Relaxed crystal structures

MgV3O4 (C2/m), relaxed in r2SCAN+U:
{"group": "C2/m", "cell": {"a": 9.553, "b": 4.307, "c": 8.595, "beta": 116.21}, "sites": [["Mg", "4i", 0.874, 0, 0.0617], ["V", "4i", 0.6204, 0, 0.1859], ["V", "4i", 0.3708, 0, 0.3103], ["V", "4i", 0.1249, 0, 0.4401], ["O", "4i", 0.3677, 0, 0.0588], ["O", "4i", 0.1171, 0, 0.1799], ["O", "4i", 0.8745, 0, 0.3061], ["O", "4i", 0.6235, 0, 0.437]]}

MgV4O5 (C2/m), relaxed in r2SCAN+U:
{"group": "C2/m", "cell": {"a": 9.543, "b": 4.306, "c": 9.695, "beta": 90.67}, "sites": [["Mg", "4i", 0.4503, 0, 0.149], ["V", "4i", 0.152, 0, 0.0496], ["V", "4i", 0.7493, 0, 0.2489], ["V", "4i", 0.0518, 0, 0.3496], ["V", "4i", 0.3518, 0, 0.4536], ["O", "4i", 0.6435, 0, 0.0479], ["O", "4i", 0.9507, 0, 0.1497], ["O", "4i", 0.2558, 0, 0.2489], ["O", "4i", 0.5464, 0, 0.3442], ["O", "4i", 0.8502, 0, 0.4489]]}

Al2V6O9 (C2/m), relaxed in r2SCAN+U:
{"group": "C2/m", "cell": {"a": 9.324, "b": 4.226, "c": 8.838, "beta": 107.08}, "sites": [["Al", "4i", 0.3384, 0, 0.0978], ["V", "4i", 0.6682, 0, 0.2207], ["V", "4i", 0.0043, 0, 0.3142], ["V", "4i", 0.3403, 0, 0.4502], ["O", "2b", 0, 0.5, 0], ["O", "4i", 0.8195, 0, 0.0914], ["O", "4i", 0.1974, 0, 0.2219], ["O", "4i", 0.4818, 0, 0.3027], ["O", "4i", 0.8425, 0, 0.4478]]}

MgV3O4 (C2/m), relaxed in r2SCAN+U:
{"group": "C2/m", "cell": {"a": 5.064, "b": 3.091, "c": 10.192, "beta": 97.74}, "sites": [["Mg", "2a", 0, 0, 0], ["V", "2d", 0, 0.5, 0.5], ["V", "4i", 0.2623, 0, 0.7537], ["O", "4i", 0.1195, 0, 0.3732], ["O", "4i", 0.3638, 0, 0.1173]]}
